Relaxed structures from a DFT study of one Rh atom on free-standing monolayer 1H-WS2 with O in place of one S of the upper face

They can include metastable forms and reference structures, such as a clean host or a free molecule. Learned potentials proposed many of the starting structures, and made any amorphous part.

A slab (ORhS53W27, net moment 3 μB), relaxed in r2SCAN+rVV10:
82
Lattice="14.2655 8.2362 0 -14.2655 8.2362 0 0 0 17" pbc="T T F"
S 0.003 0.003 6.246
S -1.599 2.732 6.387
S 1.596 2.744 6.368
S 4.761 2.75 6.403
S -6.336 5.487 6.421
S -3.173 5.481 6.423
S -0.004 5.499 6.399
S 3.169 5.492 6.409
S 6.339 5.493 6.425
S -11.091 8.248 6.367
S -7.924 8.237 6.41
S -4.75 8.237 6.431
S -1.592 8.241 6.429
S 1.582 8.242 6.421
S 4.757 8.241 6.429
S 7.932 8.238 6.439
S 11.098 8.219 6.442
S -6.338 10.982 6.427
S -3.166 10.989 6.442
S -0.013 10.986 6.429
S 3.16 10.985 6.421
S 6.341 10.975 6.427
S 9.508 10.969 6.43
S -1.598 13.738 6.442
S 1.568 13.723 6.384
S 4.761 13.721 6.398
S 9.521 5.498 6.461
W -1.493 0.882 7.911
W 1.537 0.888 7.888
W 0.004 3.647 7.939
W -11.104 6.417 7.938
W 0.019 14.737 7.91
W -3.162 3.643 7.982
W 3.163 3.648 7.96
W -6.342 3.661 7.989
W 6.332 3.657 7.984
W -7.932 6.407 7.972
W -4.754 6.4 7.989
W -1.584 6.398 7.98
W 1.581 6.4 7.972
W 4.746 6.402 7.984
W 7.911 6.405 8.004
W 11.1 6.407 8.013
W -6.348 9.147 7.985
W 9.515 9.148 8.005
W -9.526 9.153 7.96
W -3.17 9.154 8.001
W -0.001 9.151 7.989
W 3.165 9.156 7.987
W 6.341 9.151 7.999
W -4.764 11.889 8.006
W -1.582 11.906 8.006
W 1.574 11.913 7.98
W 4.748 11.902 7.978
O 0.031 0.017 8.994
S -1.537 2.696 9.51
S 1.56 2.687 9.496
S 4.735 2.735 9.532
S -9.533 5.508 9.525
S -6.35 5.495 9.546
S -3.162 5.474 9.546
S 0.003 5.464 9.527
S 3.155 5.471 9.535
S -11.159 8.244 9.495
S -7.951 8.234 9.536
S 1.584 8.227 9.546
S 3.16 10.998 9.544
S 1.568 13.794 9.509
S -4.751 2.752 9.553
S 9.415 5.441 9.62
S 6.316 5.484 9.555
S -4.762 8.231 9.554
S -1.582 8.226 9.552
S 4.746 8.235 9.552
S 7.93 8.235 9.567
S 11.192 8.333 9.583
S -6.36 10.966 9.556
S -3.168 10.991 9.569
S 0.009 10.984 9.553
S 6.331 10.99 9.551
S -1.444 13.764 9.586
Rh -3.16 14.64 10.754

A slab (ORhS53W27, net moment 3 μB), relaxed in r2SCAN+rVV10:
82
Lattice="14.2655 8.2362 0 -14.2655 8.2362 0 0 0 17" pbc="T T F"
S -0.001 16.445 6.247
S -1.57 2.728 6.443
S 1.568 2.728 6.443
S -6.335 5.47 6.428
S -3.168 5.461 6.441
S 3.166 5.461 6.441
S 6.333 5.471 6.428
S -11.102 8.231 6.386
S -7.934 8.22 6.422
S -4.759 8.208 6.43
S -1.588 8.212 6.426
S 1.586 8.212 6.426
S 4.757 8.208 6.431
S 7.932 8.22 6.422
S 11.1 8.231 6.386
S -9.522 10.967 6.43
S -6.347 10.957 6.421
S -3.172 10.958 6.41
S -0.001 10.951 6.404
S 3.17 10.958 6.41
S 6.345 10.957 6.421
S 9.519 10.967 6.43
S -4.765 13.703 6.399
S -1.578 13.694 6.368
S 1.576 13.694 6.368
S 4.762 13.703 6.399
S -0.001 5.454 6.462
W -12.755 9.064 7.911
W 12.753 9.064 7.911
W -3.157 14.622 7.939
W 3.155 14.621 7.939
W -0.001 14.674 7.889
W -3.165 3.633 8.005
W -0.001 3.633 8.014
W 3.163 3.632 8.006
W -7.934 6.386 7.979
W -4.755 6.382 8
W -1.591 6.396 8.005
W 1.588 6.395 8.006
W 4.753 6.382 8
W 7.932 6.386 7.98
W -9.531 9.129 7.981
W -6.348 9.13 7.988
W -3.172 9.138 7.985
W -0.001 9.137 7.985
W 3.17 9.138 7.985
W 6.345 9.13 7.988
W 9.529 9.129 7.981
W -7.926 11.874 7.989
W -4.753 11.879 7.973
W -1.578 11.886 7.96
W 1.576 11.886 7.96
W 4.751 11.879 7.973
W 7.924 11.874 7.989
O -0.001 16.414 8.995
S -11.163 8.195 9.51
S -7.946 8.214 9.546
S 7.943 8.214 9.546
S 11.161 8.195 9.51
S -6.334 10.964 9.546
S -3.161 10.981 9.536
S -0.001 10.981 9.532
S 3.159 10.981 9.536
S 6.332 10.964 9.546
S -4.731 13.715 9.526
S 4.729 13.715 9.526
S -1.548 13.755 9.496
S 1.545 13.755 9.496
S -1.623 2.586 9.586
S 1.621 2.585 9.586
S -6.353 5.47 9.552
S -3.166 5.463 9.568
S 3.164 5.463 9.569
S 6.35 5.47 9.552
S -0.002 5.575 9.619
S -4.759 8.221 9.553
S -1.591 8.238 9.556
S 1.589 8.238 9.556
S 4.756 8.221 9.553
S -9.509 10.95 9.554
S 9.506 10.951 9.554
Rh 0 3.63 10.753

A slab (ORhS53W27, net moment 3 μB), relaxed in r2SCAN+rVV10:
82
Lattice="14.2655 8.2362 0 -14.2655 8.2362 0 0 0 17" pbc="T T F"
Rh 0.04 14.619 6.261
S -0.03 0.129 7.328
S 1.596 2.761 7.547
S -11.097 8.252 7.528
S 11.082 8.272 7.535
S 1.664 13.635 7.476
S -1.643 13.676 7.474
S -4.766 2.757 7.596
S -1.61 2.762 7.555
S 4.758 2.753 7.585
S -9.486 5.479 7.571
S -6.336 5.491 7.606
S -3.176 5.491 7.606
S -0.003 5.499 7.59
S 3.171 5.491 7.603
S 6.334 5.493 7.602
S 9.491 5.493 7.571
S -7.924 8.237 7.59
S -4.756 8.232 7.608
S -1.589 8.227 7.606
S 1.589 8.226 7.609
S 4.755 8.231 7.614
S 7.918 8.242 7.597
S -6.342 10.979 7.596
S -3.168 10.966 7.588
S 0.009 10.952 7.575
S 3.176 10.958 7.595
S 6.341 10.976 7.605
W 1.517 0.887 9.037
W 0.012 14.723 8.999
W -1.541 0.894 9.057
W -0.004 3.645 9.123
W 3.162 3.646 9.148
W -11.105 6.412 9.086
W 11.105 6.44 9.092
W -9.531 9.152 9.132
W 9.521 9.157 9.144
W -4.746 11.904 9.144
W -1.557 11.894 9.126
W 1.574 11.884 9.138
W -6.343 3.661 9.169
W -3.17 3.651 9.156
W 6.339 3.659 9.159
W -7.932 6.408 9.155
W -4.756 6.404 9.174
W -1.586 6.396 9.167
W 1.582 6.394 9.167
W 4.753 6.399 9.174
W 7.929 6.409 9.155
W -0.001 9.144 9.163
W 3.169 9.146 9.175
W 6.342 9.15 9.173
W -6.346 9.152 9.163
W -3.17 9.152 9.167
W 4.749 11.898 9.155
O -0.005 16.453 10.097
S -1.518 13.81 10.612
S 1.524 13.8 10.62
S -1.556 2.678 10.682
S 1.55 2.668 10.671
S -6.352 5.494 10.731
S -3.166 5.474 10.732
S -0.002 5.456 10.717
S 3.161 5.465 10.728
S 6.349 5.486 10.727
S -11.18 8.234 10.651
S -7.955 8.241 10.713
S -4.76 8.241 10.732
S -1.586 8.232 10.731
S 1.579 8.227 10.734
S 4.756 8.231 10.739
S 7.947 8.236 10.723
S 11.165 8.238 10.669
S -9.524 10.966 10.711
S -6.331 10.99 10.718
S -3.15 11.008 10.708
S -0.005 10.994 10.714
S 3.156 10.998 10.723
S 6.332 10.987 10.73
S 9.518 10.972 10.723
S -4.716 13.746 10.691
S 4.718 13.746 10.696

A slab (ORhS53W27, net moment 3 μB), relaxed in r2SCAN+rVV10:
82
Lattice="14.2655 8.2362 0 -14.2655 8.2362 0 0 0 17" pbc="T T F"
S 1.875 2.591 6.323
S 0.022 16.436 6.259
S -1.747 2.681 6.4
S -10.996 8.14 6.421
S 11.064 8.212 6.43
S -1.571 13.707 6.435
S -6.343 5.494 6.524
S -3.263 5.481 6.468
S 6.315 5.485 6.541
S 9.487 5.483 6.475
S -7.897 8.204 6.504
S -4.773 8.228 6.517
S 7.897 8.223 6.507
S -1.57 8.334 6.454
S 0.016 10.949 6.533
S 3.156 10.942 6.538
S -9.434 10.955 6.499
S -6.334 10.97 6.508
S -3.175 11.016 6.478
S 6.318 10.952 6.522
S 9.446 10.966 6.479
S 1.588 13.68 6.452
S 4.784 13.673 6.494
S 4.722 8.218 6.573
S 3.111 5.496 6.661
S 1.571 8.123 6.687
S -0.03 5.31 7.129
Rh 0.126 2.966 7.74
W -12.619 9.031 7.903
W 12.703 9.086 7.924
W 0.009 14.701 7.938
W -1.838 6.56 8.017
W -9.487 9.104 8.049
W 9.508 9.138 8.043
W -1.582 11.921 8.046
W -3.159 14.633 8.004
W 3.181 14.595 8.023
W 3.278 3.612 8.08
W -3.296 3.655 8.067
W -7.929 6.385 8.08
W -4.76 6.394 8.091
W 4.767 6.393 8.146
W 7.934 6.397 8.068
W -6.342 9.144 8.079
W 6.337 9.136 8.1
W -3.193 9.209 8.052
W -0.024 9.156 8.139
W -7.897 11.869 8.089
W -4.75 11.908 8.056
W 1.577 11.907 8.076
W 4.747 11.878 8.086
W 7.9 11.882 8.077
W 3.165 9.165 8.15
W 1.646 6.402 8.401
O -14.248 8.241 8.967
W -0.736 4.71 9.327
S 1.614 2.592 9.514
S -11.125 8.181 9.572
S -7.927 8.212 9.64
S 7.954 8.22 9.633
S 11.16 8.215 9.556
S -4.754 8.253 9.634
S -1.66 8.29 9.648
S 9.453 10.939 9.637
S -6.31 10.975 9.643
S -3.166 11.03 9.625
S -0.022 11.033 9.646
S -4.72 13.74 9.607
S 4.738 13.715 9.632
S -1.536 13.802 9.563
S 1.534 13.796 9.58
S -1.757 2.61 9.666
S -6.347 5.477 9.65
S 6.392 5.47 9.66
S 4.773 8.243 9.695
S -9.461 10.904 9.651
S 3.156 11.026 9.672
S 6.331 10.972 9.655
S -3.111 5.426 9.779
S 3.319 5.378 9.752
S 1.592 8.357 9.766
S 0.583 5.748 10.741

A slab (ORhS53W27, net moment 3 μB), relaxed in r2SCAN+rVV10:
82
Lattice="14.2655 8.2362 0 -14.2655 8.2362 0 0 0 17" pbc="T T F"
Rh 0.039 1.84 6.138
S -0.013 16.46 7.518
S -4.761 2.748 7.711
S -1.551 2.726 7.682
S 1.564 2.749 7.675
S 4.758 2.756 7.716
S -6.343 5.497 7.721
S -3.17 5.496 7.722
S 0.001 5.5 7.724
S 3.172 5.497 7.731
S 6.34 5.497 7.729
S 9.51 5.49 7.713
S -7.934 8.244 7.719
S -4.757 8.241 7.731
S -1.586 8.238 7.736
S 1.585 8.237 7.738
S 4.754 8.24 7.735
S 7.929 8.241 7.723
S -11.111 8.258 7.677
S 11.102 8.25 7.686
S -6.339 10.984 7.727
S -3.166 10.982 7.729
S -0.002 10.974 7.73
S 3.162 10.981 7.728
S 6.335 10.982 7.724
S -1.572 13.714 7.695
S 1.564 13.715 7.692
S 4.75 13.728 7.707
W 1.515 0.877 9.202
W -11.119 6.418 9.248
W 12.743 9.103 9.211
W -0.004 14.691 9.222
W -6.342 3.663 9.281
W -3.17 3.652 9.265
W 0.003 3.66 9.277
W 3.172 3.656 9.28
W 6.34 3.663 9.288
W -7.938 6.412 9.278
W -4.757 6.406 9.288
W -1.584 6.401 9.293
W 1.584 6.402 9.296
W 4.756 6.409 9.297
W 7.934 6.411 9.285
W 11.113 6.415 9.256
W -9.535 9.158 9.27
W -6.349 9.154 9.289
W -3.172 9.155 9.297
W -0.001 9.152 9.3
W 3.169 9.157 9.299
W 6.346 9.155 9.291
W 9.53 9.155 9.273
W -4.75 11.903 9.288
W -1.579 11.906 9.287
W 1.576 11.907 9.285
W 4.747 11.905 9.283
O -0.001 16.459 10.276
S -4.743 2.746 10.837
S -1.564 2.684 10.807
S 1.562 2.683 10.81
S 4.745 2.741 10.844
S -9.539 5.511 10.831
S -6.351 5.494 10.844
S -3.171 5.47 10.846
S 9.534 5.507 10.839
S -11.175 8.245 10.804
S -7.953 8.241 10.842
S 7.948 8.243 10.846
S 11.164 8.241 10.814
S 6.338 10.992 10.848
S -1.553 13.778 10.824
S 1.551 13.78 10.82
S -0.002 5.476 10.856
S 3.169 5.476 10.856
S 6.348 5.494 10.853
S -4.763 8.236 10.854
S -1.589 8.232 10.86
S 1.586 8.235 10.862
S 4.761 8.242 10.859
S -6.34 10.986 10.851
S -3.165 10.995 10.855
S -0.001 10.995 10.855
S 3.163 11 10.853

A slab (ORhS53W27, net moment 3 μB), relaxed in r2SCAN+rVV10:
82
Lattice="14.2655 8.2362 0 -14.2655 8.2362 0 0 0 17" pbc="T T F"
S 11.152 8.088 6.012
S -1.668 3.071 7.447
S 9.477 10.974 7.623
S 0.017 5.516 7.743
S -3.207 5.606 7.711
S 0.116 16.38 7.735
S 1.588 2.667 7.771
S 4.773 2.754 7.784
S -9.475 5.472 7.768
S -6.336 5.524 7.754
S 3.179 5.466 7.792
S 6.36 5.507 7.81
S 9.559 5.572 7.799
S -11.024 8.217 7.777
S 1.591 8.236 7.8
S 4.752 8.217 7.809
S 7.901 8.242 7.805
S -7.887 8.264 7.775
S -4.736 8.296 7.777
S -1.571 8.277 7.783
W 11.415 9.3 7.762
S -6.309 11.03 7.795
S -3.131 11.036 7.807
S 0.012 10.998 7.812
S 3.184 10.953 7.804
S 6.32 10.954 7.785
S 1.64 13.67 7.793
S -1.539 13.79 7.841
W -0.038 3.631 9.246
W -3.249 3.74 9.208
W 3.159 3.622 9.342
W -6.341 3.677 9.305
W -11.034 6.376 9.344
W -7.905 6.422 9.328
W -4.752 6.449 9.324
W -1.59 6.413 9.306
W 1.584 6.386 9.34
W -12.638 9.024 9.345
W -9.467 9.159 9.344
W -6.312 9.187 9.348
W 6.353 3.672 9.358
W 4.752 6.391 9.369
W 7.955 6.434 9.37
W 11.11 6.499 9.368
W 3.175 9.13 9.372
W 6.326 9.139 9.382
W -3.152 9.187 9.355
W 0.009 9.159 9.364
W 9.385 9.255 9.375
W -1.549 11.939 9.383
W 1.618 11.871 9.376
W 4.772 11.89 9.352
W -4.721 11.95 9.36
W 0.148 14.653 9.376
Rh 13.006 8.811 9.482
S -1.621 2.619 10.646
O -13.838 8.009 10.592
S 11.133 8.338 10.824
S 1.514 2.673 10.861
S 4.755 2.744 10.913
S -4.76 2.835 10.875
S -0.025 5.425 10.851
S 3.15 5.449 10.912
S -9.46 5.487 10.911
S -6.331 5.5 10.879
S -3.167 5.486 10.862
S 6.357 5.492 10.923
S 9.57 5.544 10.926
S -11.027 8.21 10.91
S -7.888 8.248 10.906
S -1.58 8.224 10.904
S 1.577 8.206 10.923
S 4.743 8.212 10.943
S -4.737 8.262 10.911
S -6.312 11.016 10.917
S -3.145 11.02 10.927
S 0.016 10.985 10.941
S 3.202 10.961 10.934
S 6.365 10.998 10.906
S 1.673 13.696 10.942
S -1.527 13.82 10.929
S 7.898 8.22 10.988

A slab (ORhS53W27, net moment 3 μB), relaxed in r2SCAN+rVV10:
82
Lattice="14.2655 8.2362 0 -14.2655 8.2362 0 0 0 17" pbc="T T F"
S -13.965 8.183 6.77
S -3.121 5.646 6.922
S 7.613 8.079 6.905
S 10.739 8.105 6.914
S -10.84 8.159 6.86
S 1.66 13.702 6.932
S 1.695 2.759 6.953
S -1.512 2.858 6.952
S -9.402 5.431 6.959
S -6.256 5.438 6.998
S 6.243 5.403 6.992
S 3.149 5.488 6.993
S 0.038 5.59 6.962
S -7.803 8.187 6.973
S 4.64 8.206 6.998
S -4.7 8.269 7.003
S -1.557 8.316 7.003
S 1.56 8.283 6.997
S -9.465 10.938 6.97
S -6.328 10.95 6.994
S 6.361 10.939 7
S -3.145 11.031 7.007
S 0.002 11.044 6.994
S 3.183 10.983 6.986
S -4.859 13.663 6.993
S -1.572 13.825 6.986
S 9.603 10.882 7.067
Rh -0.605 1.222 8.398
W -12.367 9.025 8.419
W 3.216 3.633 8.535
W 0.089 3.794 8.522
W -10.98 6.379 8.49
W -7.839 6.363 8.544
W 10.979 6.363 8.54
W -9.394 9.089 8.525
W 11.348 9.7 8.524
W 1.615 11.929 8.541
W 4.788 11.87 8.549
W 0.134 14.722 8.454
W -3.091 3.97 8.555
W 7.773 6.316 8.567
W -4.699 6.439 8.567
W 4.694 6.371 8.57
W -1.546 6.485 8.565
W 1.583 6.451 8.563
W 9.045 8.856 8.558
W -6.288 9.138 8.565
W 6.204 9.092 8.571
W -3.135 9.205 8.574
W 0.008 9.223 8.569
W 3.122 9.169 8.57
W -7.933 11.832 8.561
W 7.962 11.844 8.561
W -4.775 11.877 8.568
W -1.562 11.991 8.554
O -13.845 8.167 9.541
S 1.649 2.663 10.035
S 9.606 10.879 10.043
S -1.49 2.78 10.094
S -6.276 5.443 10.118
S 6.244 5.394 10.144
S -9.447 5.463 10.095
S 0.037 5.544 10.14
S 3.138 5.453 10.125
S -10.945 8.164 10.096
S -7.845 8.185 10.12
S 4.639 8.206 10.146
S -4.709 8.266 10.139
S -1.553 8.31 10.139
S 1.559 8.278 10.142
S -9.494 10.912 10.111
S -6.336 10.95 10.138
S -3.133 11.048 10.128
S 3.175 11.013 10.123
S 6.352 10.956 10.122
S 0.013 11.072 10.119
S -4.837 13.678 10.126
S 1.641 13.79 10.063
S -1.518 13.905 10.051
S -3.118 5.631 10.206
S 7.628 8.082 10.23
S 10.786 8.119 10.155

A slab (ORhS53W27, net moment 3 μB), relaxed in r2SCAN+rVV10:
82
Lattice="14.2655 8.2362 0 -14.2655 8.2362 0 0 0 17" pbc="T T F"
Rh 0 3.612 6.302
S -0.001 16.47 7.347
S -1.72 2.699 7.435
S 1.719 2.7 7.435
S -3.197 5.487 7.54
S 3.196 5.487 7.54
S 0 5.573 7.459
S -11.076 8.23 7.508
S 11.074 8.23 7.507
S 0 10.973 7.549
S -1.577 13.714 7.513
S 1.577 13.714 7.513
S -6.35 5.489 7.569
S 6.35 5.489 7.57
S -7.922 8.234 7.565
S -4.762 8.238 7.571
S -1.599 8.24 7.555
S 1.598 8.24 7.555
S 4.761 8.238 7.571
S 7.921 8.234 7.565
S -9.479 10.982 7.553
S -6.334 10.978 7.572
S -3.17 10.98 7.561
S 3.169 10.98 7.562
S 6.333 10.977 7.573
S 9.477 10.981 7.552
S -4.762 13.718 7.551
S 4.761 13.718 7.551
W -0.001 3.62 9.022
W -12.734 9.11 8.997
W 12.732 9.109 8.997
W 0 14.715 9.016
W -3.187 3.653 9.097
W 3.186 3.654 9.098
W -7.936 6.406 9.128
W -4.76 6.401 9.126
W -1.607 6.385 9.095
W 1.607 6.385 9.096
W 4.76 6.401 9.127
W 7.935 6.406 9.128
W -9.523 9.149 9.109
W -6.344 9.149 9.137
W 0 9.143 9.113
W 6.343 9.149 9.137
W 9.522 9.149 9.109
W -3.17 9.153 9.129
W 3.169 9.153 9.129
W -7.917 11.894 9.134
W -4.746 11.899 9.129
W -1.574 11.907 9.108
W 1.573 11.907 9.108
W 4.745 11.899 9.129
W 7.916 11.894 9.134
W -3.155 14.646 9.083
W 3.154 14.646 9.083
O 0 0.008 10.082
S -1.538 2.687 10.588
S 1.537 2.687 10.588
S 0 5.422 10.608
S -11.178 8.245 10.631
S 11.177 8.245 10.631
S -1.537 13.79 10.635
S 1.536 13.79 10.635
S -6.348 5.492 10.694
S -3.162 5.471 10.677
S 3.161 5.471 10.677
S 6.347 5.492 10.695
S -7.95 8.237 10.69
S -4.753 8.232 10.695
S -1.58 8.212 10.674
S 1.579 8.213 10.674
S 4.752 8.232 10.695
S 7.949 8.237 10.69
S -9.523 10.971 10.681
S -6.332 10.983 10.698
S -3.151 10.994 10.687
S 0 10.985 10.674
S 3.15 10.994 10.687
S 6.331 10.983 10.698
S 9.521 10.971 10.681
S -4.723 13.741 10.677
S 4.723 13.741 10.677

A slab (ORhS53W27, net moment 3 μB), relaxed in r2SCAN+rVV10:
82
Lattice="14.2655 8.2362 0 -14.2655 8.2362 0 0 0 17" pbc="T T F"
S -0.017 0.013 6.338
S 1.601 2.74 6.433
S 0.003 5.503 6.449
S 9.504 5.488 6.45
S -11.095 8.25 6.432
S -1.569 13.721 6.433
S 1.576 13.726 6.432
S -4.749 2.745 6.487
S -1.591 2.731 6.47
S 4.761 2.747 6.459
S -9.503 5.49 6.459
S -6.334 5.486 6.48
S -3.168 5.481 6.478
S 3.178 5.489 6.462
S 6.343 5.494 6.468
S -7.925 8.236 6.467
S -4.752 8.233 6.474
S -1.583 8.238 6.468
S 1.592 8.243 6.465
S 4.762 8.24 6.474
S 7.938 8.245 6.478
S 11.108 8.254 6.47
S -6.339 10.978 6.465
S -3.161 10.982 6.463
S 0.005 10.981 6.46
S 3.174 10.987 6.467
S 6.351 10.984 6.48
W -1.535 0.89 7.99
W 1.543 0.893 7.955
W 3.169 3.65 8.02
W -6.334 3.66 8.05
W -3.158 3.653 8.049
W 0.014 3.667 8.003
W 6.342 3.66 8.028
W -11.108 6.417 7.999
W -7.928 6.409 8.032
W -4.75 6.406 8.04
W -1.578 6.406 8.03
W 1.59 6.407 8.021
W 4.757 6.405 8.032
W 7.932 6.405 8.03
W 9.526 9.15 8.049
W -9.522 9.153 8.02
W -6.342 9.151 8.032
W -3.165 9.156 8.032
W 0.004 9.155 8.028
W 3.173 9.159 8.032
W 6.346 9.152 8.041
W -4.75 11.897 8.022
W -1.573 11.909 8.02
W 1.581 11.912 8.02
W 4.754 11.903 8.032
W -3.165 14.633 8.003
W 0.001 14.696 7.955
O -14.242 8.227 9.07
S -4.738 2.74 9.615
S 1.562 2.693 9.558
S 4.75 2.741 9.586
S -1.517 2.809 9.643
S -9.531 5.507 9.583
S -6.342 5.497 9.604
S -3.159 5.493 9.603
S 0.015 5.488 9.583
S 3.167 5.479 9.587
S 6.344 5.489 9.593
S -11.155 8.243 9.557
S -7.94 8.241 9.592
S -4.752 8.242 9.597
S -1.579 8.239 9.593
S 1.588 8.237 9.59
S 4.754 8.236 9.597
S 7.932 8.231 9.604
S 11.078 8.151 9.643
S -6.336 10.984 9.59
S -3.158 10.996 9.587
S 0.005 10.994 9.586
S 3.162 10.997 9.592
S 6.337 10.985 9.604
S -4.743 13.722 9.583
S -1.548 13.779 9.559
S 1.553 13.781 9.558
Rh -1.387 0.805 10.662
